Relaxed structures from a DFT study of interstitial C at the coincidence interface of tetragonal MoSi2(110) with β-Si3N4(0001)

They can include metastable forms and reference structures, such as a clean host or a free molecule. Learned potentials proposed many of the starting structures, and made any amorphous part.

A slab (CMo18N32Si60), relaxed in r2SCAN with the first 23 atoms held:
111
Lattice="6.7653 3.9183 0 -6.7868 3.9183 0 0 0 36.77" pbc="T T F"
N -0.237 2.461 15.292
N -4.623 2.764 15.269
Si 3.913 4.116 15.349
N -2.154 6.42 15.278
Si 1.504 2.248 15.356
Si 1.093 5.274 15.412
N 2.167 3.876 15.477
N 2.047 1.276 16.677
Si -4.085 3.576 16.692
N 4.467 5.071 16.654
Si -1.153 2.476 16.771
N -2.33 3.887 16.775
N 0.05 5.395 16.824
Si -1.728 5.633 16.766
Si 1.743 1.267 18.424
Si 4.189 4.919 18.395
Si -0.14 4.968 18.615
Si -2.494 3.752 18.793
Mo 1.912 6.416 18.927
Mo -0.333 2.449 19.139
Si 2.005 3.74 19.099
Si 6.443 3.812 19.066
Mo -2.563 6.351 19.054
N 2.171 3.867 6.499
N -0.3 2.464 6.7
N -4.591 2.795 6.7
N -2.159 6.349 6.703
Si 1.284 2.417 6.936
Si 3.87 3.822 6.937
Si 1.356 5.358 6.942
Si -1.311 2.446 8.046
Si -4.103 3.682 8.045
Si -1.637 5.48 8.048
N 1.978 1.417 8.138
N -2.351 3.869 8.073
N 4.382 4.926 8.138
N 0.144 5.256 8.146
N 2.17 3.867 9.544
Si 1.425 2.241 9.605
N -0.335 2.396 9.563
N -4.633 2.863 9.564
Si 3.952 4.034 9.604
Si 1.131 5.325 9.615
N -2.079 6.353 9.566
N 1.941 1.386 11.025
Si -1.308 2.441 11.002
Si -4.11 3.687 10.998
N -2.351 3.871 11.017
N 4.432 4.91 11.022
N 0.136 5.306 11.041
Si -1.631 5.486 11.004
N -0.31 2.424 12.444
N -4.624 2.833 12.44
N -2.109 6.363 12.444
Si 1.454 2.251 12.467
N 2.172 3.87 12.489
Si 3.937 4.058 12.466
Si 1.123 5.301 12.49
N 1.958 1.383 13.893
Si -1.289 2.448 13.892
Si -4.109 3.679 13.872
N -2.347 3.876 13.938
N 4.435 4.931 13.885
N 0.124 5.307 13.933
Si -1.637 5.502 13.889
Si -3.726 3.095 21.123
Si 5.298 3.09 21.208
Si -3.717 5.695 21.21
Si 0.8 5.723 21.2
Mo 0.809 0.474 21.289
Si -1.465 1.788 21.256
Si 0.807 3.095 21.254
Mo -1.459 4.401 21.269
Mo 3.05 4.417 21.294
Si 1.936 1.135 23.498
Mo -0.323 2.441 23.525
Mo 4.191 2.444 23.518
Si -2.575 3.757 23.453
Si 1.945 3.759 23.474
Si 6.46 3.754 23.469
Si -0.341 5.05 23.475
Si 4.182 5.055 23.51
Mo 1.928 6.365 23.51
Si -3.717 3.093 25.742
Si 0.808 5.716 25.744
Mo 0.812 0.482 25.765
Si -1.439 1.795 25.761
Si 3.077 1.796 25.756
Si 0.804 3.094 25.759
Si 5.32 3.092 25.755
Mo -1.454 4.404 25.757
Mo 3.065 4.405 25.767
Si 1.929 1.134 28.043
Mo -0.314 2.445 28.006
Mo 4.192 2.441 28.006
Si -2.582 3.762 28.015
Si 1.95 3.751 28.046
Si 6.465 3.751 28.043
Si -0.327 5.043 28.014
Si 4.179 5.054 28.042
Mo 1.928 6.362 28.004
Mo 0.745 0.467 30.218
Mo -1.454 4.402 30.156
Mo 3.134 4.418 30.218
Si -1.467 2.017 30.294
Si -3.774 3.129 30.275
Si 0.81 3.147 30.294
Si -3.718 5.656 30.293
Si 0.866 5.676 30.274
Si -1.441 6.787 30.296
C 5.323 4.403 31.177

A slab (CMo18N32Si60), relaxed in r2SCAN with the first 23 atoms held:
111
Lattice="6.7653 3.9183 0 -6.7868 3.9183 0 0 0 36.77" pbc="T T F"
N -0.237 2.461 15.292
N -4.623 2.764 15.269
Si 3.913 4.116 15.349
N -2.154 6.42 15.278
Si 1.504 2.248 15.356
Si 1.093 5.274 15.412
N 2.167 3.876 15.477
N 2.047 1.276 16.677
Si -4.085 3.576 16.692
N 4.467 5.071 16.654
Si -1.153 2.476 16.771
N -2.33 3.887 16.775
N 0.05 5.395 16.824
Si -1.728 5.633 16.766
Si 1.743 1.267 18.424
Si 4.189 4.919 18.395
Si -0.14 4.968 18.615
Si -2.494 3.752 18.793
Mo 1.912 6.416 18.927
Mo -0.333 2.449 19.139
Si 2.005 3.74 19.099
Si 6.443 3.812 19.066
Mo -2.563 6.351 19.054
N 2.17 3.866 6.498
N -0.301 2.463 6.699
N -4.592 2.795 6.699
N -2.16 6.348 6.703
Si 1.283 2.416 6.935
Si 3.869 3.822 6.936
Si 1.355 5.358 6.942
Si -1.312 2.446 8.045
Si -4.104 3.682 8.044
Si -1.638 5.479 8.048
N 1.977 1.416 8.137
N -2.352 3.869 8.073
N 4.381 4.925 8.137
N 0.143 5.256 8.146
N 2.169 3.867 9.544
Si 1.425 2.24 9.604
N -0.336 2.396 9.563
N -4.633 2.862 9.563
Si 3.951 4.034 9.604
Si 1.13 5.324 9.615
N -2.08 6.352 9.566
N 1.94 1.386 11.025
Si -1.308 2.441 11.002
Si -4.11 3.687 10.997
N -2.352 3.87 11.017
N 4.431 4.91 11.022
N 0.136 5.306 11.041
Si -1.631 5.486 11.004
N -0.31 2.424 12.444
N -4.625 2.833 12.44
N -2.109 6.363 12.444
Si 1.454 2.251 12.467
N 2.172 3.87 12.489
Si 3.937 4.058 12.466
Si 1.123 5.301 12.49
N 1.958 1.383 13.893
Si -1.289 2.448 13.892
Si -4.109 3.679 13.872
N -2.347 3.876 13.938
N 4.435 4.931 13.885
N 0.124 5.307 13.933
Si -1.637 5.502 13.889
Si -3.726 3.095 21.123
Si 3.071 1.778 21.212
Si 5.298 3.091 21.207
Si 0.8 5.723 21.201
Mo 0.809 0.475 21.288
Si -1.464 1.789 21.255
Si 0.807 3.096 21.255
Mo -1.458 4.401 21.271
Mo 3.05 4.417 21.294
Si 1.936 1.136 23.497
Mo -0.323 2.442 23.527
Mo 4.192 2.445 23.518
Si -2.575 3.758 23.456
Si 1.944 3.759 23.475
Si 6.46 3.755 23.469
Si -0.341 5.051 23.477
Si 4.184 5.057 23.509
Mo 1.928 6.367 23.509
Si -3.714 3.095 25.744
Si 0.804 5.717 25.74
Mo 0.811 0.49 25.762
Si -1.438 1.799 25.772
Si 3.077 1.793 25.751
Si 0.797 3.095 25.773
Si 5.32 3.098 25.757
Mo -1.454 4.403 25.755
Mo 3.07 4.408 25.761
Si 1.936 1.134 28.033
Mo 4.195 2.431 27.993
Mo -0.302 2.456 28.026
Si -2.573 3.741 28.034
Si 1.953 3.761 27.983
Si -0.334 5.061 28.027
Mo 1.916 6.361 27.984
Si 6.437 3.761 28.052
Si 4.183 5.05 28.068
Mo 0.767 0.511 30.174
Si -3.83 3.169 30.231
Si 1.001 3.231 30.228
Mo -1.483 4.347 30.191
Mo 3.069 4.419 30.206
Si -3.656 5.716 30.279
Si 0.789 5.789 30.26
Si -1.514 6.97 30.3
C -0.49 2.32 30.54
Si -2.08 1.976 31.325

A slab (CMo18N32Si60), relaxed in r2SCAN with the first 23 atoms held:
111
Lattice="6.7653 3.9183 0 -6.7868 3.9183 0 0 0 36.77" pbc="T T F"
N -0.237 2.461 15.292
N -4.623 2.764 15.269
Si 3.913 4.116 15.349
N -2.154 6.42 15.278
Si 1.504 2.248 15.356
Si 1.093 5.274 15.412
N 2.167 3.876 15.477
N 2.047 1.276 16.677
Si -4.085 3.576 16.692
N 4.467 5.071 16.654
Si -1.153 2.476 16.771
N -2.33 3.887 16.775
N 0.05 5.395 16.824
Si -1.728 5.633 16.766
Si 1.743 1.267 18.424
Si 4.189 4.919 18.395
Si -0.14 4.968 18.615
Si -2.494 3.752 18.793
Mo 1.912 6.416 18.927
Mo -0.333 2.449 19.139
Si 2.005 3.74 19.099
Si 6.443 3.812 19.066
Mo -2.563 6.351 19.054
N 2.169 3.866 6.498
N -0.302 2.463 6.699
N -4.592 2.794 6.699
N -2.161 6.348 6.703
Si 1.282 2.416 6.935
Si 3.868 3.821 6.936
Si 1.354 5.357 6.942
Si -1.313 2.446 8.045
Si -4.105 3.681 8.044
Si -1.639 5.479 8.048
N 1.976 1.416 8.137
N -2.353 3.868 8.073
N 4.38 4.924 8.137
N 0.142 5.255 8.146
N 2.169 3.866 9.544
Si 1.424 2.24 9.604
N -0.336 2.395 9.563
N -4.634 2.862 9.563
Si 3.95 4.033 9.604
Si 1.13 5.324 9.615
N -2.081 6.352 9.566
N 1.94 1.386 11.025
Si -1.309 2.441 11.001
Si -4.111 3.686 10.997
N -2.352 3.87 11.017
N 4.43 4.909 11.022
N 0.135 5.306 11.041
Si -1.632 5.486 11.004
N -0.31 2.424 12.444
N -4.625 2.833 12.44
N -2.109 6.363 12.444
Si 1.453 2.25 12.467
N 2.172 3.87 12.489
Si 3.936 4.058 12.466
Si 1.123 5.3 12.49
N 1.958 1.383 13.893
Si -1.289 2.447 13.892
Si -4.109 3.679 13.871
N -2.347 3.876 13.938
N 4.435 4.931 13.885
N 0.124 5.307 13.933
Si -1.637 5.502 13.889
Si -3.726 3.095 21.124
Si 5.298 3.09 21.206
Si -3.718 5.695 21.209
Si 0.799 5.722 21.201
Mo 0.808 0.474 21.288
Si -1.466 1.788 21.254
Si 0.807 3.096 21.255
Mo -1.46 4.402 21.272
Mo 3.049 4.417 21.295
Si 1.938 1.137 23.492
Mo -0.324 2.44 23.526
Mo 4.191 2.444 23.517
Si -2.575 3.756 23.458
Si 1.943 3.761 23.476
Si 6.458 3.753 23.463
Si -0.342 5.049 23.481
Si 4.179 5.056 23.512
Mo 1.927 6.366 23.512
Si -3.713 3.094 25.747
Si 0.804 5.71 25.75
Mo 0.813 0.486 25.753
Si -1.447 1.798 25.762
Si 3.087 1.802 25.755
Si 0.802 3.101 25.761
Si 5.308 3.087 25.754
Mo -1.453 4.4 25.76
Mo 3.058 4.408 25.765
Si 1.923 1.127 27.978
Mo -0.32 2.442 28.002
Mo 4.196 2.444 28.013
Si 6.469 3.761 27.98
Mo 1.925 6.365 27.999
Si -2.573 3.761 28.062
Si 1.948 3.755 28.065
Si 4.177 5.047 28.062
Si -0.343 5.052 28.06
Mo 0.813 0.485 30.156
Mo 3.089 4.356 30.236
Mo -1.485 4.451 30.236
Si 2.888 1.686 30.289
Si -1.412 1.853 30.298
Si -3.749 3.037 30.296
Si 0.735 3.094 30.299
Si 5.502 3.206 30.292
Si 0.869 5.713 30.294
C 4.198 2.439 31.228

A slab (CMo18N32Si60), relaxed in r2SCAN with the first 23 atoms held:
111
Lattice="6.7653 3.9183 0 -6.7868 3.9183 0 0 0 36.77" pbc="T T F"
N -0.237 2.461 15.292
N -4.623 2.764 15.269
Si 3.913 4.116 15.349
N -2.154 6.42 15.278
Si 1.504 2.248 15.356
Si 1.093 5.274 15.412
N 2.167 3.876 15.477
N 2.047 1.276 16.677
Si -4.085 3.576 16.692
N 4.467 5.071 16.654
Si -1.153 2.476 16.771
N -2.33 3.887 16.775
N 0.05 5.395 16.824
Si -1.728 5.633 16.766
Si 1.743 1.267 18.424
Si 4.189 4.919 18.395
Si -0.14 4.968 18.615
Si -2.494 3.752 18.793
Mo 1.912 6.416 18.927
Mo -0.333 2.449 19.139
Si 2.005 3.74 19.099
Si 6.443 3.812 19.066
Mo -2.563 6.351 19.054
C -0.661 5.877 5.875
N 2.002 3.957 6.45
Si 3.492 5.02 6.533
N -1.667 6.099 6.48
N -0.288 2.459 6.73
Si 0.974 5.327 6.797
N 2.27 6.434 6.819
Si 1.307 2.488 6.935
N 2.021 1.392 8.082
Si -1.272 2.393 8.076
Si -4.096 3.629 8.088
N -2.355 3.835 8.06
N 4.357 4.966 8.113
Si -1.612 5.377 8.199
N 0.109 5.262 8.283
N 2.163 3.846 9.526
Si 3.925 4.053 9.518
N -2.126 6.348 9.537
Si 1.451 2.222 9.59
N -0.311 2.365 9.572
N -4.632 2.855 9.586
Si 1.151 5.301 9.651
N 1.956 1.38 11.018
Si -1.305 2.411 11.003
Si -4.1 3.684 11.017
N -2.337 3.864 10.993
N 4.425 4.888 10.985
Si -1.628 5.487 11.018
N 0.137 5.317 11.061
N -0.31 2.408 12.439
N -4.615 2.83 12.447
Si 3.932 4.059 12.448
N -2.116 6.362 12.437
Si 1.455 2.248 12.465
N 2.167 3.87 12.477
Si 1.123 5.302 12.508
N 1.961 1.383 13.886
Si -1.288 2.442 13.896
Si -4.106 3.679 13.883
N -2.344 3.875 13.925
N 4.433 4.928 13.871
N 0.122 5.309 13.934
Si -1.639 5.503 13.896
Si -3.728 3.094 21.124
Si 3.069 1.777 21.21
Si 5.296 3.089 21.207
Si 0.798 5.722 21.202
Mo 0.807 0.473 21.29
Si -1.467 1.788 21.253
Si 0.805 3.095 21.255
Mo -1.462 4.4 21.275
Mo 3.047 4.416 21.296
Si 1.934 1.135 23.497
Mo -0.327 2.44 23.529
Mo 4.189 2.445 23.522
Si -2.578 3.757 23.455
Si 1.942 3.759 23.473
Si 6.458 3.754 23.468
Si -0.344 5.05 23.478
Si 4.178 5.055 23.509
Mo 1.925 6.365 23.515
Si -3.719 3.095 25.745
Si 0.803 5.714 25.747
Mo 0.811 0.485 25.767
Si -1.444 1.796 25.76
Si 3.074 1.795 25.755
Si 0.8 3.096 25.758
Si 5.318 3.092 25.753
Mo -1.457 4.404 25.764
Mo 3.059 4.403 25.769
Si 1.924 1.128 28.037
Mo -0.323 2.444 28.01
Mo 4.195 2.444 28.009
Si -2.569 3.759 28.038
Si 1.948 3.76 28.041
Si 6.466 3.759 28.04
Si -0.346 5.047 28.035
Si 4.171 5.047 28.039
Mo 1.925 6.362 28.006
Mo 0.812 0.484 30.199
Mo -1.458 4.403 30.199
Mo 3.06 4.403 30.2
Si -1.428 1.811 30.274
Si 3.089 1.811 30.273
Si -3.735 3.076 30.273
Si 0.782 3.076 30.276
Si 5.299 3.076 30.274
Si 0.82 5.729 30.27

A slab (Mo18N32Si60), relaxed in r2SCAN with the first 23 atoms held:
110
Lattice="6.7653 3.9183 0 -6.7868 3.9183 0 0 0 36.77" pbc="T T F"
N -0.237 2.461 15.292
N -4.623 2.764 15.269
Si 3.913 4.116 15.349
N -2.154 6.42 15.278
Si 1.504 2.248 15.356
Si 1.093 5.274 15.412
N 2.167 3.876 15.477
N 2.047 1.276 16.677
Si -4.085 3.576 16.692
N 4.467 5.071 16.654
Si -1.153 2.476 16.771
N -2.33 3.887 16.775
N 0.05 5.395 16.824
Si -1.728 5.633 16.766
Si 1.743 1.267 18.424
Si 4.189 4.919 18.395
Si -0.14 4.968 18.615
Si -2.494 3.752 18.793
Mo 1.912 6.416 18.927
Mo -0.333 2.449 19.139
Si 2.005 3.74 19.099
Si 6.443 3.812 19.066
Mo -2.563 6.351 19.054
N 1.818 3.98 6.409
N -1.056 6.016 6.477
N -0.402 2.338 6.678
Si 0.51 5.559 6.836
Si 1.174 2.487 6.906
N 2.078 6.455 6.905
Si 2.959 5.005 7.058
Si -1.338 2.434 8.042
N -2.424 3.85 8.026
Si -1.532 5.395 8.018
N 1.954 1.435 8.067
Si -4.151 3.703 8.122
N 4.265 4.966 8.11
N 0.121 5.03 8.43
N -0.353 2.33 9.548
Si 3.955 3.98 9.549
N -2.078 6.331 9.481
Si 1.416 2.228 9.583
N -4.666 2.87 9.604
N 2.199 3.832 9.556
Si 1.156 5.273 9.704
N 1.94 1.385 11.014
Si -1.317 2.408 10.991
Si -4.108 3.69 11.023
N -2.345 3.859 10.992
N 4.429 4.875 10.986
Si -1.614 5.477 10.97
N 0.144 5.3 11.11
N -0.315 2.407 12.434
Si 3.935 4.047 12.447
N -2.114 6.351 12.418
Si 1.45 2.251 12.462
N -4.613 2.832 12.458
N 2.169 3.87 12.496
Si 1.125 5.303 12.53
N 1.96 1.384 13.89
Si -1.289 2.441 13.888
Si -4.103 3.683 13.881
N -2.343 3.876 13.934
N 4.436 4.923 13.873
Si -1.64 5.504 13.881
N 0.12 5.311 13.952
Si -3.727 3.095 21.123
Si 3.069 1.777 21.209
Si 5.297 3.09 21.207
Si 0.799 5.723 21.201
Mo 0.808 0.473 21.291
Si -1.466 1.789 21.253
Si 0.806 3.096 21.255
Mo -1.46 4.401 21.274
Mo 3.048 4.417 21.296
Si 1.935 1.135 23.497
Mo -0.325 2.441 23.528
Mo 4.19 2.445 23.522
Si -2.577 3.757 23.455
Si 1.943 3.76 23.473
Si 6.46 3.754 23.468
Si -0.343 5.05 23.478
Si 4.18 5.055 23.509
Mo 1.927 6.366 23.515
Si -3.717 3.095 25.745
Si 0.805 5.714 25.747
Mo 0.813 0.486 25.767
Si -1.443 1.796 25.759
Si 3.075 1.795 25.755
Si 0.802 3.096 25.758
Si 5.319 3.093 25.753
Mo -1.456 4.404 25.764
Mo 3.061 4.403 25.769
Si 1.925 1.127 28.037
Mo -0.322 2.444 28.009
Mo 4.196 2.443 28.008
Si -2.568 3.759 28.037
Si 1.949 3.759 28.041
Si 6.467 3.759 28.039
Si -0.345 5.046 28.035
Si 4.173 5.046 28.038
Mo 1.927 6.362 28.006
Mo 0.813 0.483 30.199
Mo -1.457 4.402 30.199
Mo 3.061 4.402 30.2
Si -1.427 1.81 30.274
Si 3.091 1.81 30.273
Si -3.734 3.076 30.273
Si 0.783 3.075 30.275
Si 5.301 3.076 30.274
Si 0.821 5.728 30.27

A slab (Mo18N32Si60), relaxed in r2SCAN with the first 23 atoms held:
110
Lattice="6.7653 3.9183 0 -6.7868 3.9183 0 0 0 36.77" pbc="T T F"
N -0.237 2.461 15.292
N -4.623 2.764 15.269
Si 3.913 4.116 15.349
N -2.154 6.42 15.278
Si 1.504 2.248 15.356
Si 1.093 5.274 15.412
N 2.167 3.876 15.477
N 2.047 1.276 16.677
Si -4.085 3.576 16.692
N 4.467 5.071 16.654
Si -1.153 2.476 16.771
N -2.33 3.887 16.775
N 0.05 5.395 16.824
Si -1.728 5.633 16.766
Si 1.743 1.267 18.424
Si 4.189 4.919 18.395
Si -0.14 4.968 18.615
Si -2.494 3.752 18.793
Mo 1.912 6.416 18.927
Mo -0.333 2.449 19.139
Si 2.005 3.74 19.099
Si 6.443 3.812 19.066
Mo -2.563 6.351 19.054
N 2.17 3.866 6.5
N -0.301 2.463 6.7
N -4.59 2.794 6.701
N -2.159 6.347 6.704
Si 1.283 2.416 6.937
Si 3.87 3.82 6.937
Si 1.356 5.357 6.944
Si -1.311 2.445 8.047
Si -4.104 3.681 8.046
Si -1.638 5.479 8.05
N 1.978 1.416 8.139
N -2.352 3.868 8.076
N 4.382 4.924 8.139
N 0.144 5.255 8.148
N 2.17 3.867 9.546
Si 1.425 2.24 9.606
N -0.335 2.396 9.565
N -4.634 2.862 9.566
Si 3.951 4.034 9.606
Si 1.13 5.324 9.617
N -2.08 6.352 9.568
N 1.941 1.387 11.026
Si -1.308 2.441 11.003
Si -4.11 3.687 10.999
N -2.352 3.87 11.018
N 4.43 4.91 11.024
N 0.136 5.305 11.042
Si -1.631 5.486 11.005
N -0.31 2.424 12.445
N -4.625 2.833 12.441
N -2.109 6.363 12.445
Si 1.453 2.251 12.468
N 2.172 3.87 12.491
Si 3.937 4.058 12.467
Si 1.123 5.3 12.492
N 1.959 1.382 13.893
Si -1.289 2.448 13.893
Si -4.109 3.679 13.872
N -2.347 3.876 13.939
N 4.435 4.931 13.885
N 0.124 5.307 13.933
Si -1.637 5.502 13.89
Si -3.728 3.094 21.124
Si 5.297 3.088 21.207
Si -3.718 5.694 21.209
Si 0.798 5.722 21.201
Mo 0.807 0.472 21.291
Si -1.467 1.788 21.253
Si 0.805 3.095 21.255
Mo -1.461 4.4 21.274
Mo 3.047 4.416 21.296
Si 1.934 1.134 23.497
Mo -0.326 2.44 23.528
Mo 4.189 2.444 23.522
Si -2.578 3.756 23.455
Si 1.942 3.758 23.473
Si 6.458 3.753 23.468
Si -0.344 5.049 23.478
Si 4.179 5.054 23.509
Mo 1.926 6.364 23.515
Si -3.719 3.094 25.745
Si 0.804 5.713 25.747
Mo 0.812 0.485 25.767
Si -1.444 1.795 25.759
Si 3.074 1.794 25.755
Si 0.801 3.095 25.758
Si 5.318 3.092 25.753
Mo -1.457 4.403 25.764
Mo 3.06 4.402 25.769
Si 1.924 1.127 28.037
Mo -0.323 2.443 28.009
Mo 4.195 2.443 28.009
Si -2.569 3.759 28.037
Si 1.948 3.759 28.041
Si 6.465 3.758 28.039
Si -0.346 5.046 28.035
Si 4.171 5.046 28.038
Mo 1.925 6.361 28.006
Mo 0.812 0.483 30.199
Mo -1.458 4.402 30.199
Mo 3.06 4.403 30.2
Si -1.428 1.81 30.274
Si 3.089 1.81 30.273
Si -3.735 3.076 30.272
Si 0.781 3.075 30.276
Si 5.299 3.076 30.274
Si 0.82 5.728 30.269

A slab (CMo18N32Si60, net moment 0.1 μB), relaxed in r2SCAN with the first 23 atoms held:
111
Lattice="6.7653 3.9183 0 -6.7868 3.9183 0 0 0 36.77" pbc="T T F"
N -0.237 2.461 15.292
N -4.623 2.764 15.269
Si 3.913 4.116 15.349
N -2.154 6.42 15.278
Si 1.504 2.248 15.356
Si 1.093 5.274 15.412
N 2.167 3.876 15.477
N 2.047 1.276 16.677
Si -4.085 3.576 16.692
N 4.467 5.071 16.654
Si -1.153 2.476 16.771
N -2.33 3.887 16.775
N 0.05 5.395 16.824
Si -1.728 5.633 16.766
Si 1.743 1.267 18.424
Si 4.189 4.919 18.395
Si -0.14 4.968 18.615
Si -2.494 3.752 18.793
Mo 1.912 6.416 18.927
Mo -0.333 2.449 19.139
Si 2.005 3.74 19.099
Si 6.443 3.812 19.066
Mo -2.563 6.351 19.054
C -0.691 5.926 5.836
N 1.995 3.978 6.451
N -1.708 6.095 6.507
N -0.28 2.464 6.735
Si 3.4 5.043 6.654
Si 0.905 5.362 6.764
N 2.263 6.435 6.841
Si 1.314 2.5 6.939
N 2.022 1.401 8.086
Si -1.263 2.412 8.082
Si -4.091 3.643 8.102
N -2.356 3.832 8.074
N 4.367 4.965 8.114
Si -1.613 5.394 8.166
N 0.109 5.258 8.283
N 2.168 3.849 9.525
Si 3.931 4.042 9.526
N -2.123 6.346 9.538
Si 1.454 2.226 9.595
N -0.307 2.365 9.577
N -4.635 2.859 9.59
Si 1.146 5.303 9.643
N 1.958 1.381 11.021
Si -1.304 2.414 11.005
Si -4.099 3.684 11.02
N -2.337 3.864 11
N 4.428 4.889 10.985
Si -1.626 5.488 11.011
N 0.139 5.314 11.061
N -0.309 2.408 12.442
N -4.615 2.83 12.449
Si 3.934 4.058 12.448
N -2.113 6.362 12.437
Si 1.456 2.249 12.466
N 2.169 3.871 12.479
Si 1.123 5.302 12.505
N 1.962 1.383 13.889
Si -1.288 2.442 13.895
Si -4.105 3.679 13.882
N -2.343 3.876 13.929
N 4.433 4.928 13.872
N 0.123 5.309 13.936
Si -1.638 5.504 13.893
Si -3.728 3.094 21.124
Si 3.069 1.777 21.21
Si 5.296 3.089 21.207
Si 0.798 5.722 21.202
Mo 0.807 0.473 21.291
Si -1.467 1.788 21.253
Si 0.805 3.095 21.255
Mo -1.461 4.4 21.275
Mo 3.047 4.416 21.296
Si 1.934 1.135 23.497
Mo -0.326 2.44 23.529
Mo 4.189 2.445 23.522
Si -2.578 3.757 23.455
Si 1.942 3.759 23.473
Si 6.459 3.754 23.468
Si -0.344 5.05 23.478
Si 4.179 5.055 23.509
Mo 1.926 6.365 23.515
Si -3.718 3.095 25.745
Si 0.804 5.714 25.747
Mo 0.812 0.485 25.768
Si -1.444 1.796 25.76
Si 3.074 1.795 25.755
Si 0.801 3.096 25.758
Si 5.318 3.092 25.753
Mo -1.457 4.404 25.764
Mo 3.06 4.403 25.769
Si 1.924 1.128 28.037
Mo -0.323 2.444 28.01
Mo 4.195 2.444 28.009
Si -2.57 3.76 28.038
Si 1.948 3.76 28.041
Si 6.465 3.759 28.04
Si -0.346 5.047 28.035
Si 4.171 5.047 28.038
Mo 1.925 6.363 28.006
Mo 0.812 0.484 30.199
Mo -1.458 4.403 30.199
Mo 3.059 4.404 30.2
Si -1.429 1.811 30.274
Si 3.089 1.811 30.273
Si -3.736 3.077 30.273
Si 0.781 3.076 30.275
Si 5.299 3.077 30.274
Si 0.819 5.73 30.27
